Relaxed structures: YPd2Al3

In YPd2Al3, one Al atom in 18 was replaced by Ni or Cd. All runs used one cell of 36 atoms, in which the atoms and the lattice relaxed.

YPd2Al3 (P6/mmm), relaxed in vdW-DF3-opt2 (Quantum ESPRESSO):
{"group": "P6/mmm", "cell": {"a": 5.356, "c": 4.202}, "sites": [["Al", "3g", 0, 0.5, 0.5], ["Pd", "2c", "1/3", "2/3", 0], ["Y", "1a", 0, 0, 0]]}

YPd2Al3 (P6/mmm), relaxed in r2SCAN+rVV10 (our DFT code):
{"group": "P6/mmm", "cell": {"a": 5.347, "c": 4.195}, "sites": [["Al", "3g", 0, 0.5, 0.5], ["Pd", "2c", "1/3", "2/3", 0], ["Y", "1a", 0, 0, 0]]}

YPd2Al3 (P6/mmm), relaxed in HSE06 (our DFT code):
{"group": "P6/mmm", "cell": {"a": 5.366, "c": 4.2}, "sites": [["Al", "3g", 0, 0.5, 0.5], ["Pd", "2c", "1/3", "2/3", 0], ["Y", "1a", 0, 0, 0]]}

Ni substituting for Al in YPd2Al3 (P6/mmm), 1 in 18, relaxed in r2SCAN (our DFT code):
{"group": "C2/m", "cell": {"a": 16.046, "b": 9.21, "c": 9.978, "beta": 122.41}, "sites": [["Al", "2c", 0, 0, 0.5], ["Al", "4e", 0.25, 0.25, 0], ["Al", "4f", 0.25, 0.25, 0.5], ["Al", "4i", 0.1612, 0, 0.0001], ["Al", "4i", 0.167, 0.5, 0.5022], ["Al", "8j", 0.083, 0.2705, 0.9998], ["Al", "8j", 0.0838, 0.2498, 0.5017], ["Ni", "2b", 0, 0.5, 0], ["Pd", "8j", 0.0831, 0.1666, 0.7513], ["Pd", "8j", 0.0851, 0.3312, 0.2555], ["Pd", "8j", 0.2487, 0.167, 0.2483], ["Y", "4i", 0.0822, 0.5, 0.7503], ["Y", "4i", 0.0836, 0, 0.2514], ["Y", "4i", 0.2485, 0.5, 0.2484]]}

Ni substituting for Al in YPd2Al3 (P6/mmm), 1 in 18, relaxed in PBEsol (our DFT code):
{"group": "C2/m", "cell": {"a": 15.964, "b": 9.159, "c": 9.93, "beta": 122.4}, "sites": [["Al", "2c", 0, 0, 0.5], ["Al", "4e", 0.25, 0.25, 0], ["Al", "4f", 0.25, 0.25, 0.5], ["Al", "4i", 0.1604, 0, 0], ["Al", "4i", 0.167, 0.5, 0.5025], ["Al", "8j", 0.0833, 0.2725, 0.9998], ["Al", "8j", 0.0839, 0.2497, 0.5019], ["Ni", "2b", 0, 0.5, 0], ["Pd", "8j", 0.083, 0.1667, 0.7515], ["Pd", "8j", 0.0852, 0.3316, 0.2557], ["Pd", "8j", 0.2484, 0.1671, 0.2479], ["Y", "4i", 0.082, 0.5, 0.7497], ["Y", "4i", 0.0838, 0, 0.2521], ["Y", "4i", 0.2487, 0.5, 0.2489]]}

Ni substituting for Al in YPd2Al3 (P6/mmm), 1 in 18, relaxed in vdW-DF3-opt2 (Quantum ESPRESSO):
{"group": "C2/m", "cell": {"a": 16.022, "b": 9.198, "c": 9.975, "beta": 122.36}, "sites": [["Al", "2c", 0, 0, 0.5], ["Al", "4e", 0.25, 0.25, 0], ["Al", "4f", 0.25, 0.25, 0.5], ["Al", "4i", 0.1598, 0, 0], ["Al", "4i", 0.167, 0.5, 0.5024], ["Al", "8j", 0.0834, 0.2731, 0.9998], ["Al", "8j", 0.0838, 0.2497, 0.502], ["Ni", "2b", 0, 0.5, 0], ["Pd", "8j", 0.0831, 0.1666, 0.7517], ["Pd", "8j", 0.0852, 0.3311, 0.2559], ["Pd", "8j", 0.2484, 0.167, 0.2478], ["Y", "4i", 0.082, 0.5, 0.7494], ["Y", "4i", 0.0838, 0, 0.2522], ["Y", "4i", 0.2488, 0.5, 0.2492]]}

Ni substituting for Al in YPd2Al3 (P6/mmm), 1 in 18, relaxed in r2SCAN+rVV10 (our DFT code):
{"group": "C2/m", "cell": {"a": 15.995, "b": 9.181, "c": 9.957, "beta": 122.37}, "sites": [["Al", "2c", 0, 0, 0.5], ["Al", "4e", 0.25, 0.25, 0], ["Al", "4f", 0.25, 0.25, 0.5], ["Al", "4i", 0.161, 0, 0.0001], ["Al", "4i", 0.1671, 0.5, 0.5023], ["Al", "8j", 0.083, 0.2705, 0.9998], ["Al", "8j", 0.0838, 0.2498, 0.5016], ["Ni", "2b", 0, 0.5, 0], ["Pd", "8j", 0.0831, 0.1666, 0.7514], ["Pd", "8j", 0.0851, 0.3315, 0.2554], ["Pd", "8j", 0.2487, 0.167, 0.2482], ["Y", "4i", 0.0821, 0.5, 0.75], ["Y", "4i", 0.0836, 0, 0.2514], ["Y", "4i", 0.2486, 0.5, 0.2487]]}

Ni substituting for Al in YPd2Al3 (P6/mmm), 1 in 18, relaxed in HSE06 (our DFT code):
{"group": "C2/m", "cell": {"a": 16.055, "b": 9.218, "c": 9.977, "beta": 122.43}, "sites": [["Al", "2c", 0, 0, 0.5], ["Al", "4e", 0.25, 0.25, 0], ["Al", "4f", 0.25, 0.25, 0.5], ["Al", "4i", 0.1612, 0, 0.0003], ["Al", "4i", 0.1668, 0.5, 0.5021], ["Al", "8j", 0.0832, 0.2733, 0.9998], ["Al", "8j", 0.0838, 0.2498, 0.5019], ["Ni", "2b", 0, 0.5, 0], ["Pd", "8j", 0.083, 0.1665, 0.7515], ["Pd", "8j", 0.0854, 0.3299, 0.2562], ["Pd", "8j", 0.2486, 0.1669, 0.2483], ["Y", "4i", 0.082, 0.5, 0.7498], ["Y", "4i", 0.0837, 0, 0.2519], ["Y", "4i", 0.2486, 0.5, 0.2485]]}

Cd substituting for Al in YPd2Al3 (P6/mmm), 1 in 18, relaxed in r2SCAN (our DFT code):
{"group": "C2/m", "cell": {"a": 16.07, "b": 9.351, "c": 9.991, "beta": 122.4}, "sites": [["Al", "2b", 0, 0.5, 0], ["Al", "4e", 0.25, 0.25, 0], ["Al", "4f", 0.25, 0.25, 0.5], ["Al", "4i", 0.1655, 0, 0.9976], ["Al", "4i", 0.1692, 0.5, 0.5003], ["Al", "8j", 0.0832, 0.2544, 0.5002], ["Al", "8j", 0.0835, 0.2502, 0.0019], ["Cd", "2c", 0, 0, 0.5], ["Pd", "8j", 0.0837, 0.3342, 0.2503], ["Pd", "8j", 0.0853, 0.1774, 0.7567], ["Pd", "8j", 0.2496, 0.1658, 0.2497], ["Y", "4i", 0.0821, 0, 0.2469], ["Y", "4i", 0.0836, 0.5, 0.7511], ["Y", "4i", 0.2495, 0.5, 0.2479]]}

Cd substituting for Al in YPd2Al3 (P6/mmm), 1 in 18, relaxed in PBEsol (our DFT code):
{"group": "C2/m", "cell": {"a": 15.982, "b": 9.3, "c": 9.942, "beta": 122.38}, "sites": [["Al", "2b", 0, 0.5, 0], ["Al", "4e", 0.25, 0.25, 0], ["Al", "4f", 0.25, 0.25, 0.5], ["Al", "4i", 0.1654, 0, 0.9975], ["Al", "4i", 0.1691, 0.5, 0.5003], ["Al", "8j", 0.0833, 0.2535, 0.5002], ["Al", "8j", 0.0835, 0.2502, 0.0021], ["Cd", "2c", 0, 0, 0.5], ["Pd", "8j", 0.0836, 0.3343, 0.2503], ["Pd", "8j", 0.0853, 0.1774, 0.7566], ["Pd", "8j", 0.2496, 0.1657, 0.2497], ["Y", "4i", 0.0821, 0, 0.2474], ["Y", "4i", 0.0836, 0.5, 0.7511], ["Y", "4i", 0.2498, 0.5, 0.2485]]}

Cd substituting for Al in YPd2Al3 (P6/mmm), 1 in 18, relaxed in vdW-DF3-opt2 (Quantum ESPRESSO):
{"group": "C2/m", "cell": {"a": 16.043, "b": 9.34, "c": 9.988, "beta": 122.35}, "sites": [["Al", "2b", 0, 0.5, 0], ["Al", "4e", 0.25, 0.25, 0], ["Al", "4f", 0.25, 0.25, 0.5], ["Al", "4i", 0.1656, 0, 0.9977], ["Al", "4i", 0.1695, 0.5, 0.5003], ["Al", "8j", 0.0832, 0.2544, 0.5003], ["Al", "8j", 0.0835, 0.2502, 0.0022], ["Cd", "2c", 0, 0, 0.5], ["Pd", "8j", 0.0837, 0.3344, 0.2504], ["Pd", "8j", 0.0854, 0.1775, 0.7571], ["Pd", "8j", 0.2496, 0.1657, 0.2498], ["Y", "4i", 0.082, 0, 0.2474], ["Y", "4i", 0.0836, 0.5, 0.751], ["Y", "4i", 0.2498, 0.5, 0.2484]]}

Cd substituting for Al in YPd2Al3 (P6/mmm), 1 in 18, relaxed in r2SCAN+rVV10 (our DFT code):
{"group": "C2/m", "cell": {"a": 16.019, "b": 9.322, "c": 9.968, "beta": 122.37}, "sites": [["Al", "2b", 0, 0.5, 0], ["Al", "4e", 0.25, 0.25, 0], ["Al", "4f", 0.25, 0.25, 0.5], ["Al", "4i", 0.1655, 0, 0.9977], ["Al", "4i", 0.1691, 0.5, 0.5003], ["Al", "8j", 0.0832, 0.2542, 0.5002], ["Al", "8j", 0.0835, 0.2502, 0.0019], ["Cd", "2c", 0, 0, 0.5], ["Pd", "8j", 0.0836, 0.3342, 0.2503], ["Pd", "8j", 0.0853, 0.1771, 0.7565], ["Pd", "8j", 0.2496, 0.1658, 0.2497], ["Y", "4i", 0.0821, 0, 0.2471], ["Y", "4i", 0.0836, 0.5, 0.751], ["Y", "4i", 0.2496, 0.5, 0.2481]]}

Cd substituting for Al in YPd2Al3 (P6/mmm), 1 in 18, relaxed in HSE06 (our DFT code):
{"group": "C2/m", "cell": {"a": 16.082, "b": 9.364, "c": 9.989, "beta": 122.43}, "sites": [["Al", "2b", 0, 0.5, 0], ["Al", "4e", 0.25, 0.25, 0], ["Al", "4f", 0.25, 0.25, 0.5], ["Al", "4i", 0.1654, 0, 0.9974], ["Al", "4i", 0.1694, 0.5, 0.5004], ["Al", "8j", 0.0832, 0.2547, 0.5002], ["Al", "8j", 0.0835, 0.2503, 0.002], ["Cd", "2c", 0, 0, 0.5], ["Pd", "8j", 0.0836, 0.3342, 0.2503], ["Pd", "8j", 0.0855, 0.1777, 0.757], ["Pd", "8j", 0.2495, 0.1658, 0.2495], ["Y", "4i", 0.0824, 0, 0.2475], ["Y", "4i", 0.0835, 0.5, 0.7508], ["Y", "4i", 0.2495, 0.5, 0.2485]]}
